Relaxed structures from a DFT study of an O vacancy near the interface of SiO2 on GaN(1-100)

They can include metastable forms and reference structures, such as a clean host or a free molecule. Learned potentials proposed many of the starting structures, and made any amorphous part.

A periodic cell (Ga80H4N80O69Si35, charge +2), relaxed in r2SCAN:
268
Lattice="12.7344 0 0 0 10.3688 0 -0.7418 0.9081 25.2844" pbc="T T T"
N 10.871 4.745 0.411
Ga 10.845 2.776 0.609
N 4.542 4.816 0.59
N 10.813 9.912 0.647
N 1.379 10.018 0.638
Ga 4.55 2.859 0.749
N 7.693 4.609 0.669
N 1.356 4.767 0.678
Ga 1.363 8.022 0.723
Ga 7.707 8.002 0.678
Ga 10.891 7.954 0.66
Ga 1.318 2.84 0.76
Ga 4.529 8.019 0.823
N 4.541 9.979 0.769
Ga 7.687 2.69 0.886
N 7.653 9.973 0.855
Ga 12.432 5.434 1.502
Ga 12.413 0.264 1.57
N 12.447 2.203 1.592
Ga 6.147 5.403 1.641
Ga 9.301 5.371 1.551
Ga 2.957 5.459 1.604
N 9.31 7.32 1.614
N 12.509 7.391 1.6
Ga 9.284 0.216 1.718
N 2.926 2.221 1.657
N 9.344 2.16 1.7
N 2.899 7.407 1.694
N 6.134 7.351 1.674
Ga 3.005 0.287 1.777
Ga 6.11 0.254 1.795
N 6.054 2.192 1.774
N 2.945 4.8 3.426
N 9.319 4.773 3.407
N 12.474 4.791 3.354
N 12.49 9.971 3.393
Ga 9.323 2.821 3.513
Ga 12.464 2.834 3.455
Ga 2.934 2.852 3.518
N 6.125 4.786 3.47
Ga 2.921 8.004 3.544
Ga 6.134 7.987 3.525
Ga 9.315 7.971 3.471
Ga 12.493 8.007 3.464
N 9.312 9.929 3.508
N 2.933 9.964 3.521
Ga 6.111 2.838 3.576
N 6.108 9.942 3.566
Ga 7.729 0.221 4.448
Ga 10.911 0.224 4.402
Ga 1.314 0.25 4.403
N 1.324 2.203 4.375
N 4.506 2.191 4.437
N 7.728 2.179 4.422
N 10.912 2.179 4.405
Ga 1.325 5.424 4.357
Ga 4.531 5.428 4.408
Ga 7.737 5.413 4.392
Ga 10.907 5.418 4.362
N 1.325 7.375 4.418
N 4.522 7.374 4.425
N 7.732 7.359 4.413
N 10.919 7.367 4.388
Ga 4.528 0.24 4.477
Ga 1.341 2.831 6.236
Ga 10.909 2.825 6.248
N 1.345 4.784 6.19
N 4.541 4.784 6.231
N 7.739 4.776 6.221
N 10.915 4.78 6.197
N 1.346 9.966 6.219
N 10.924 9.956 6.223
Ga 4.533 2.833 6.275
Ga 7.737 2.823 6.266
Ga 1.349 8.011 6.274
Ga 4.53 8.006 6.285
Ga 7.735 8.001 6.266
Ga 10.929 8.002 6.25
N 4.527 9.956 6.272
N 7.732 9.953 6.26
N 2.932 2.186 7.14
N 12.494 2.185 7.15
Ga 2.936 5.424 7.148
N 6.139 2.186 7.156
N 9.325 2.184 7.174
Ga 6.147 5.417 7.16
Ga 9.332 5.413 7.161
Ga 12.496 5.419 7.157
N 2.934 7.376 7.202
N 6.13 7.367 7.17
N 9.34 7.364 7.155
N 12.511 7.371 7.203
Ga 2.93 10.602 7.175
Ga 6.133 10.598 7.175
Ga 9.334 10.598 7.165
Ga 12.503 10.599 7.171
Ga -0.238 2.828 8.989
Ga 2.951 2.828 8.975
Ga 6.154 2.831 8.998
Ga 9.326 2.826 9.026
N -0.23 4.784 8.989
N 2.946 4.785 8.97
N 6.16 4.783 8.991
N 9.341 4.775 8.994
Ga 6.133 8.006 9.02
Ga 9.357 8.008 8.996
N -0.217 9.957 8.991
N 2.946 9.96 8.992
N 6.134 9.955 8.986
N 9.339 9.963 8.987
Ga -0.192 8.009 9.068
Ga 2.946 8.016 9.072
N 1.359 2.169 9.856
N 4.555 2.175 9.865
N 10.919 2.192 9.936
Ga 1.362 5.447 9.914
Ga 4.549 5.431 9.886
Ga 7.759 5.397 9.945
N 7.755 7.349 9.864
Ga 1.369 10.573 9.943
Ga 4.541 10.585 9.919
Ga 7.727 10.616 9.884
Ga 10.933 10.602 9.915
N 7.728 2.203 9.952
Ga 10.919 5.405 9.954
N 4.54 7.381 9.986
N 10.941 7.359 9.95
N 1.39 7.391 10.081
Ga 1.379 2.864 11.637
Ga 4.553 2.837 11.67
N 1.364 4.827 11.72
N 4.561 4.795 11.686
Ga 7.776 8.027 11.653
N 4.53 9.95 11.735
N 10.946 9.948 11.726
N 7.721 9.971 11.678
Ga 7.711 2.827 11.821
Ga 10.936 2.843 11.779
N 7.788 4.769 11.802
N 10.907 4.79 11.801
Ga 10.958 8 11.777
N 1.385 9.926 11.762
Ga 4.577 8.016 11.858
Ga 1.412 8.009 12.025
N 2.952 2.22 12.522
N -0.165 2.143 12.604
N 9.336 2.142 12.645
N 6.255 7.326 12.618
Ga 9.325 10.577 12.601
N 6.091 2.132 12.728
Ga -0.213 5.367 12.749
Ga 2.984 5.405 12.668
Ga 6.148 5.371 12.663
N 9.327 7.418 12.656
Ga -0.204 10.543 12.694
Ga 6.135 10.539 12.674
Ga 2.959 10.608 12.727
Ga 9.347 5.439 12.812
N -0.239 7.32 12.911
N 3.107 7.363 13.125
H 9.367 2.415 13.629
Si 0.042 2.762 14.231
Si 2.898 2.854 14.168
O 2.888 4.443 14.172
O 5.997 4.401 14.194
O 6.106 9.533 14.199
O 9.177 9.771 14.2
H 2.877 10.266 14.201
Si 5.763 2.829 14.336
O -0.173 4.345 14.252
Si 6.391 7.96 14.264
Si 9.234 8.175 14.267
O -0.22 9.62 14.275
Si 12.164 8.078 14.517
O 9.508 5.062 14.594
O 1.506 2.284 14.774
O 4.278 2.342 14.829
Si 3.656 7.482 14.897
O 7.846 7.592 14.903
O 11.633 1.953 15.044
O 5.231 7.074 14.962
O 10.624 7.75 14.957
O 6.692 2.149 15.441
O 3.722 8.924 15.699
O 0.206 7.397 15.758
O 2.893 6.459 15.886
Si 9.394 4.759 16.166
O 7.939 4.157 16.5
Si 11.41 2.36 16.583
O 10.432 3.61 16.642
Si 7.322 2.718 16.806
O 8.317 1.506 17.14
O 0.105 2.784 17.2
O 9.622 5.935 17.264
Si 3.976 9.19 17.287
Si 0.166 7.613 17.37
O 10.861 1.113 17.453
Si 2.843 6.445 17.512
O 0.501 9.188 17.574
O 2.905 10.343 17.697
O 1.299 6.616 17.97
O 3.66 7.763 18.012
O 5.391 9.618 17.999
O 6.372 2.963 18.075
Si 9.432 1.141 18.203
O 3.508 5.147 18.21
O 11.547 7.336 18.194
Si 1.51 10.057 18.463
Si 10.185 6.582 18.622
Si 0.485 2.574 18.747
O 9.153 10.089 18.847
O 0.854 1.031 19.029
O 1.697 3.522 19.093
O 9.055 7.572 19.216
O 4.193 2.767 19.32
Si 3.179 4.011 19.323
O 9.447 2.287 19.359
Si 5.782 2.563 19.504
Si 5.752 9.848 19.585
O 11.999 3.037 19.686
O 1.867 9.129 19.738
O 6.092 1.028 19.864
O 10.505 5.639 19.933
Si 8.685 8.971 19.882
O 7.073 9.037 20.095
Si 10.669 2.5 20.393
O 4.444 9.469 20.512
O 6.388 3.448 20.733
O 3.285 7.122 20.743
Si 3.049 8.693 20.704
O 3.244 4.566 20.84
O 11.054 1.038 20.973
O 8.207 5.347 21.138
O 5.526 5.874 21.235
Si 9.81 5.133 21.311
O 9.589 9.199 21.264
O 10.181 3.563 21.499
Si 6.73 4.812 21.521
Si 3.922 5.853 21.481
O -0.46 9.236 21.805
Si 10.825 10.077 21.821
O 2.258 8.961 22.155
O 10.369 5.843 22.702
Si 0.795 8.892 22.701
O 3.453 5.853 23.05
O 6.744 4.699 23.151
O 10.75 10.607 23.353
O 5.356 11.037 23.837
O 8.237 11.051 23.802
O 2.418 11.161 23.774
O 8.261 6.667 23.943
Si 9.866 6.519 24.097
O 5.609 6.827 24.107
Si 6.899 5.883 24.231
O 0.573 8.533 24.192
Si 9.752 1.092 24.302
Si 4.021 6.625 24.341
Si 3.942 1.22 24.438
O 10.042 2.663 24.375
O 0.647 2.865 24.358
O 10.453 7.983 24.353
H 7.001 8.745 24.448
Si 6.826 1.136 24.491
O 3.818 2.808 24.483
O 3.433 8.096 24.524
Si 1.164 1.409 24.557
O 6.818 2.712 24.609
H 0.646 5.969 24.985

A periodic cell (Ga80H4N80O69Si35, charge +2), relaxed in HSE06:
268
Lattice="12.7344 0 0 0 10.3688 0 -0.7418 0.9081 25.2844" pbc="T T T"
N 10.871 4.735 0.42
Ga 10.846 2.766 0.614
N 4.542 4.807 0.597
N 1.386 10.02 0.643
N 7.693 4.602 0.677
N 1.356 4.761 0.684
Ga 10.891 7.946 0.666
Ga 1.364 8.021 0.72
Ga 7.706 7.997 0.686
N 10.815 9.904 0.652
Ga 1.319 2.836 0.764
Ga 4.55 2.851 0.758
Ga 4.529 8.008 0.822
N 4.541 9.971 0.774
Ga 7.686 2.682 0.888
N 7.653 9.969 0.861
Ga 12.434 5.429 1.506
Ga 12.416 0.259 1.571
N 12.448 2.198 1.595
Ga 6.147 5.397 1.643
Ga 9.301 5.364 1.554
Ga 2.956 5.455 1.607
N 9.31 7.314 1.617
N 12.512 7.387 1.602
Ga 9.286 0.21 1.719
N 2.925 2.213 1.659
N 9.342 2.155 1.701
N 6.132 7.345 1.677
N 2.898 7.404 1.692
Ga 6.109 0.249 1.798
Ga 3.007 0.279 1.783
N 6.055 2.186 1.778
N 2.946 4.795 3.428
N 9.32 4.768 3.409
N 12.475 4.786 3.357
N 12.492 9.966 3.394
Ga 2.934 2.846 3.52
Ga 9.323 2.815 3.514
Ga 12.465 2.828 3.457
N 6.125 4.78 3.471
Ga 2.922 7.997 3.544
Ga 6.133 7.981 3.527
Ga 9.316 7.965 3.473
Ga 12.495 8.002 3.465
N 9.313 9.924 3.508
N 2.934 9.959 3.525
Ga 6.112 2.832 3.578
N 6.108 9.937 3.567
Ga 1.316 0.244 4.404
Ga 7.73 0.215 4.448
Ga 10.912 0.218 4.402
N 1.325 2.197 4.375
N 4.507 2.185 4.437
N 7.729 2.174 4.423
N 10.912 2.174 4.404
Ga 1.327 5.418 4.358
Ga 4.532 5.422 4.409
Ga 7.738 5.407 4.393
Ga 10.908 5.412 4.364
N 1.327 7.37 4.418
N 4.522 7.368 4.425
N 7.733 7.353 4.412
N 10.92 7.362 4.387
Ga 4.529 0.234 4.479
Ga 1.342 2.825 6.235
Ga 10.91 2.819 6.247
N 1.346 4.779 6.191
N 4.542 4.779 6.231
N 7.74 4.771 6.221
N 10.916 4.775 6.197
Ga 10.93 7.997 6.249
N 1.347 9.961 6.218
N 10.925 9.951 6.222
Ga 4.534 2.827 6.275
Ga 7.738 2.817 6.265
Ga 1.35 8.005 6.272
Ga 4.531 8 6.284
Ga 7.736 7.995 6.265
N 7.733 9.948 6.259
N 4.529 9.951 6.272
N 2.933 2.182 7.138
N 12.495 2.18 7.147
Ga 2.937 5.418 7.146
N 6.14 2.181 7.154
N 9.326 2.179 7.172
Ga 6.149 5.411 7.159
Ga 9.333 5.407 7.16
Ga 12.498 5.414 7.156
N 2.935 7.371 7.2
N 6.131 7.362 7.167
N 9.341 7.359 7.152
N 12.512 7.366 7.2
Ga 2.932 10.596 7.174
Ga 6.134 10.593 7.173
Ga 9.335 10.592 7.162
Ga 12.504 10.594 7.169
Ga -0.236 2.823 8.986
Ga 2.953 2.822 8.973
Ga 6.154 2.826 8.995
Ga 9.328 2.821 9.023
N -0.229 4.78 8.987
N 2.948 4.78 8.967
N 6.161 4.779 8.989
N 9.342 4.771 8.992
Ga 6.134 8 9.016
Ga 9.358 8.002 8.993
N -0.215 9.952 8.988
N 2.948 9.956 8.99
N 6.136 9.95 8.983
N 9.341 9.958 8.983
Ga -0.191 8.004 9.065
Ga 2.948 8.011 9.069
N 1.36 2.165 9.853
N 4.557 2.171 9.864
N 7.729 2.198 9.947
N 10.921 2.188 9.931
Ga 1.364 5.442 9.91
Ga 4.551 5.426 9.882
Ga 7.76 5.392 9.942
N 7.756 7.344 9.861
N 10.943 7.354 9.947
Ga 1.37 10.568 9.938
Ga 4.543 10.58 9.914
Ga 7.728 10.611 9.879
Ga 10.934 10.597 9.909
Ga 10.92 5.4 9.951
N 4.542 7.376 9.981
N 1.391 7.387 10.076
Ga 1.38 2.86 11.635
Ga 7.777 8.023 11.648
Ga 4.557 2.833 11.67
N 1.366 4.823 11.715
N 4.563 4.79 11.681
N 4.533 9.945 11.729
N 10.948 9.943 11.719
N 7.722 9.967 11.671
Ga 7.713 2.822 11.817
Ga 10.938 2.838 11.773
N 7.79 4.764 11.799
N 10.907 4.786 11.798
Ga 10.959 7.997 11.772
N 1.386 9.921 11.755
Ga 4.58 8.011 11.852
Ga 1.413 8.004 12.018
N 2.953 2.215 12.516
N -0.164 2.138 12.599
N 9.338 2.135 12.633
N 6.256 7.32 12.61
N 9.328 7.415 12.648
Ga 9.326 10.57 12.591
N 6.095 2.127 12.727
Ga -0.211 5.362 12.742
Ga 2.987 5.396 12.663
Ga 6.149 5.364 12.656
Ga -0.202 10.538 12.686
Ga 6.136 10.533 12.666
Ga 2.961 10.604 12.717
Ga 9.347 5.437 12.809
N -0.238 7.317 12.903
N 3.111 7.358 13.113
H 9.37 2.403 13.617
Si 0.047 2.759 14.224
Si 2.899 2.847 14.16
O -0.167 4.338 14.24
O 2.888 4.432 14.162
O 5.991 4.393 14.182
O 6.109 9.524 14.186
O 9.175 9.765 14.187
H 2.879 10.261 14.197
Si 5.76 2.825 14.334
Si 6.392 7.956 14.253
Si 9.233 8.172 14.254
O -0.221 9.612 14.262
Si 12.161 8.075 14.507
O 9.497 5.074 14.596
O 1.508 2.28 14.766
O 4.277 2.335 14.818
O 5.233 7.07 14.947
Si 3.661 7.48 14.882
O 7.846 7.593 14.89
O 10.622 7.752 14.941
O 11.638 1.957 15.039
O 6.678 2.162 15.455
O 3.729 8.916 15.689
O 0.194 7.398 15.753
O 2.893 6.458 15.866
Si 9.386 4.765 16.163
O 7.93 4.171 16.497
Si 11.401 2.366 16.573
O 10.419 3.61 16.624
Si 7.31 2.739 16.814
O 8.303 1.531 17.157
O 0.087 2.791 17.202
O 9.62 5.927 17.273
Si 3.971 9.177 17.278
O 10.847 1.116 17.431
Si 0.161 7.6 17.364
Si 2.84 6.437 17.489
O 0.498 9.169 17.583
O 2.897 10.327 17.677
O 1.298 6.601 17.947
O 3.653 7.751 17.996
O 5.378 9.607 18
O 6.368 2.993 18.085
Si 9.43 1.15 18.198
O 3.504 5.142 18.19
O 11.55 7.317 18.192
Si 1.511 10.045 18.456
Si 10.182 6.582 18.624
Si 0.488 2.565 18.738
O 9.147 10.095 18.831
O 0.853 1.021 19.006
O 1.71 3.5 19.069
O 9.059 7.582 19.209
O 4.203 2.795 19.35
Si 3.174 4.023 19.316
O 9.472 2.282 19.362
Si 5.788 2.575 19.511
Si 5.748 9.855 19.577
O 12.02 3.029 19.699
O 1.883 9.133 19.735
O 6.09 1.034 19.841
O 10.497 5.65 19.944
Si 8.682 8.981 19.868
O 7.072 9.048 20.081
Si 10.686 2.5 20.398
O 4.446 9.494 20.516
O 6.41 3.432 20.75
Si 3.057 8.715 20.715
O 3.202 4.605 20.822
O 3.318 7.153 20.781
O 11.066 1.046 20.991
O 8.207 5.34 21.148
O 5.521 5.842 21.241
O 9.584 9.215 21.246
Si 9.81 5.133 21.318
O 10.193 3.568 21.494
Si 6.736 4.799 21.534
Si 3.92 5.855 21.489
O -0.472 9.234 21.807
Si 10.818 10.079 21.82
O 2.244 8.99 22.15
O 10.361 5.834 22.714
Si 0.786 8.9 22.696
O 3.46 5.835 23.058
O 6.756 4.697 23.162
O 10.73 10.592 23.353
O 5.355 11.031 23.846
O 8.231 11.046 23.814
O 2.422 11.163 23.782
O 8.263 6.665 23.962
Si 9.866 6.508 24.11
O 5.609 6.815 24.116
Si 6.902 5.88 24.241
O 0.575 8.55 24.185
Si 9.746 1.081 24.308
Si 4.023 6.61 24.348
Si 3.943 1.215 24.447
O 10.04 2.648 24.384
O 0.649 2.861 24.365
O 10.458 7.966 24.368
H 6.989 8.744 24.448
Si 6.822 1.129 24.5
O 3.813 2.799 24.495
O 3.432 8.076 24.53
Si 1.181 1.416 24.572
O 6.809 2.703 24.615
H 0.645 5.959 24.992

A periodic cell (Ga80H4N80O69Si35, charge +1, net moment 1 μB), relaxed in HSE06:
268
Lattice="12.7344 0 0 0 10.3688 0 -0.7418 0.9081 25.2844" pbc="T T T"
N 10.882 4.724 0.424
Ga 10.87 2.751 0.621
N 4.561 4.806 0.625
N 1.411 9.977 0.642
Ga 1.355 2.754 0.668
N 7.705 4.597 0.693
N 1.373 4.712 0.66
Ga 10.907 7.938 0.681
Ga 1.371 8.003 0.705
Ga 7.718 8.001 0.699
N 10.829 9.896 0.665
Ga 4.57 2.848 0.778
Ga 4.535 8.018 0.814
N 4.581 9.978 0.801
Ga 7.707 2.678 0.911
N 7.677 9.971 0.887
Ga 12.466 0.234 1.545
Ga 12.463 5.4 1.492
N 12.48 2.179 1.581
Ga 2.956 5.435 1.599
Ga 9.318 5.359 1.557
N 9.321 7.308 1.631
N 12.522 7.356 1.61
Ga 9.311 0.209 1.733
Ga 2.98 0.263 1.712
N 2.943 2.205 1.651
N 9.368 2.153 1.723
Ga 6.158 5.4 1.654
N 6.142 7.346 1.685
N 2.911 7.382 1.691
Ga 6.123 0.246 1.816
N 6.084 2.184 1.804
Ga 12.491 2.812 3.432
N 2.955 4.784 3.431
N 9.333 4.765 3.419
N 12.49 4.772 3.356
N 12.506 9.955 3.392
Ga 2.943 2.832 3.494
Ga 9.344 2.813 3.525
N 6.139 4.781 3.486
Ga 2.932 7.998 3.525
Ga 6.143 7.981 3.528
Ga 9.329 7.961 3.478
Ga 12.51 7.99 3.455
N 9.329 9.92 3.524
N 2.947 9.959 3.499
Ga 6.129 2.831 3.59
N 6.127 9.933 3.589
Ga 1.34 5.41 4.35
Ga 1.336 0.233 4.385
Ga 10.936 0.213 4.396
N 1.34 2.188 4.375
N 4.516 2.184 4.439
N 7.748 2.173 4.438
N 10.938 2.17 4.407
Ga 4.536 5.42 4.403
Ga 7.751 5.407 4.396
Ga 10.927 5.406 4.357
N 1.342 7.363 4.419
N 4.529 7.367 4.427
N 7.744 7.352 4.421
N 10.935 7.356 4.394
Ga 4.528 0.23 4.46
Ga 7.745 0.214 4.454
Ga 1.353 2.822 6.223
Ga 10.926 2.818 6.241
N 1.355 4.777 6.192
N 4.549 4.78 6.234
N 7.751 4.773 6.23
N 10.926 4.774 6.201
Ga 10.942 7.996 6.245
N 1.358 9.96 6.215
N 10.937 9.951 6.226
Ga 4.54 2.827 6.267
Ga 7.75 2.818 6.269
Ga 1.361 8.004 6.262
Ga 4.537 8.002 6.275
Ga 7.745 7.997 6.264
N 7.744 9.949 6.27
N 4.535 9.954 6.268
N 2.941 2.183 7.141
Ga 2.943 5.419 7.141
N 6.147 2.184 7.157
N 9.341 2.182 7.176
N 12.508 2.181 7.151
Ga 6.154 5.414 7.155
Ga 9.345 5.409 7.157
Ga 12.508 5.414 7.152
N -0.211 7.367 7.203
N 2.944 7.372 7.202
N 6.138 7.365 7.168
N 9.352 7.361 7.156
Ga 2.939 10.597 7.165
Ga 6.139 10.595 7.164
Ga 9.348 10.594 7.159
Ga 12.517 10.594 7.161
Ga -0.228 2.827 8.981
Ga 2.957 2.827 8.968
Ga 6.158 2.831 8.991
Ga 9.336 2.825 9.02
N -0.224 4.784 8.99
N 2.951 4.785 8.969
N 6.166 4.784 8.991
N 9.349 4.775 8.995
Ga 6.138 8.005 9.01
Ga 9.365 8.007 8.99
N -0.209 9.956 8.988
N 2.952 9.961 8.989
N 6.14 9.956 8.982
N 9.347 9.963 8.986
Ga -0.185 8.008 9.06
Ga 2.952 8.016 9.062
N 1.365 2.171 9.857
N 4.561 2.178 9.864
N 7.734 2.204 9.947
N 10.928 2.194 9.934
Ga 1.369 5.448 9.909
Ga 4.554 5.432 9.878
Ga 7.765 5.398 9.938
N 7.761 7.351 9.86
N 10.949 7.36 9.948
Ga 1.376 10.575 9.934
Ga 4.547 10.586 9.908
Ga 7.733 10.617 9.873
Ga 10.941 10.602 9.906
Ga 10.926 5.406 9.95
N 4.546 7.383 9.981
N 1.397 7.393 10.077
Ga 1.38 2.868 11.635
Ga 7.777 8.031 11.645
Ga 4.555 2.842 11.666
N 1.367 4.832 11.716
N 4.562 4.799 11.679
N 4.534 9.954 11.726
N 7.723 9.975 11.669
N 10.95 9.951 11.718
Ga 7.714 2.83 11.811
Ga 10.941 2.846 11.773
N 7.791 4.772 11.798
N 10.908 4.794 11.802
Ga 4.58 8.02 11.847
Ga 10.961 8.004 11.771
N 1.387 9.93 11.755
Ga 1.415 8.012 12.015
N 2.952 2.223 12.517
N -0.163 2.147 12.605
N 9.339 2.143 12.633
N 6.256 7.33 12.608
N 9.327 7.423 12.646
Ga 9.327 10.578 12.586
N 6.094 2.137 12.722
Ga -0.21 5.371 12.743
Ga 2.988 5.408 12.663
Ga 6.149 5.374 12.651
Ga -0.201 10.547 12.684
Ga 6.137 10.543 12.661
Ga 2.962 10.611 12.714
Ga 9.347 5.444 12.811
N -0.237 7.326 12.904
N 3.111 7.371 13.109
H 9.369 2.409 13.616
Si 0.045 2.768 14.231
Si 2.898 2.856 14.16
O -0.168 4.348 14.242
O 2.888 4.441 14.16
O 5.986 4.404 14.178
O 6.106 9.535 14.182
O 9.172 9.774 14.183
H 2.885 10.268 14.195
Si 5.758 2.836 14.326
Si 6.388 7.967 14.25
Si 9.229 8.182 14.251
O -0.225 9.623 14.26
Si 12.159 8.086 14.507
O 9.482 5.081 14.598
O 1.508 2.292 14.771
O 4.277 2.344 14.815
O 5.227 7.083 14.944
Si 3.655 7.499 14.884
O 7.842 7.605 14.887
O 10.618 7.761 14.937
O 11.638 1.967 15.046
O 6.681 2.173 15.442
O 3.725 8.928 15.7
O 2.874 6.472 15.848
O 0.187 7.413 15.754
Si 9.373 4.772 16.168
O 7.92 4.175 16.504
Si 11.384 2.366 16.583
O 10.416 3.623 16.618
Si 7.278 2.75 16.818
O 8.252 1.535 17.18
O 0.066 2.768 17.232
O 9.594 5.939 17.273
Si 3.951 9.176 17.299
O 10.799 1.115 17.414
Si 0.143 7.608 17.368
Si 2.82 6.437 17.473
O 0.476 9.174 17.596
O 2.868 10.322 17.685
O 1.279 6.6 17.935
O 3.649 7.734 17.988
O 5.351 9.617 18.021
O 6.3 3.021 18.058
O 3.473 5.126 18.148
Si 9.396 1.171 18.209
O 11.524 7.323 18.178
Si 1.495 10.029 18.487
Si 10.152 6.606 18.625
Si 0.472 2.549 18.771
O 9.112 10.132 18.869
O 0.834 1.005 19.04
O 1.703 3.48 19.077
O 9.027 7.616 19.187
O 9.459 2.34 19.331
Si 3.144 4.063 19.328
O 4.195 2.857 19.432
Si 5.78 2.612 19.516
Si 5.715 9.891 19.6
O 12.009 3.023 19.731
O 1.884 9.093 19.732
O 6.096 1.07 19.817
O 10.466 5.677 19.941
Si 8.648 8.999 19.889
O 7.035 9.068 20.099
Si 10.65 2.52 20.407
O 4.403 9.598 20.535
O 6.452 3.458 20.731
O 3.115 4.739 20.786
Si 3.011 8.829 20.825
O 10.967 1.057 20.991
O 3.344 7.286 20.968
O 8.188 5.398 21.162
O 5.491 5.836 21.238
Si 9.789 5.166 21.325
O 9.551 9.206 21.261
O 10.15 3.595 21.489
Si 6.725 4.823 21.54
Si 3.896 5.906 21.532
O -0.507 9.272 21.827
Si 10.792 10.08 21.829
O 2.182 9.236 22.179
O 10.361 5.846 22.715
Si 0.74 9.257 22.836
O 3.481 5.778 23.105
O 6.744 4.696 23.164
O 10.707 10.59 23.361
O 8.239 11.02 23.828
O 2.539 11.214 23.828
O 5.397 11.044 23.875
O 8.267 6.645 23.972
Si 9.872 6.507 24.119
O 5.618 6.809 24.135
O 0.585 8.478 24.196
Si 9.745 1.075 24.325
Si 1.037 1.186 24.341
O 0.63 2.72 24.339
Si 6.905 5.867 24.256
O 10.03 2.643 24.392
Si 4.032 6.597 24.372
O 10.443 7.968 24.38
Si 6.85 1.135 24.524
Si 3.988 1.256 24.48
O 3.977 2.846 24.513
O 3.45 8.068 24.529
H 7.008 8.733 24.465
O 6.905 2.708 24.634
H 0.661 5.959 24.982
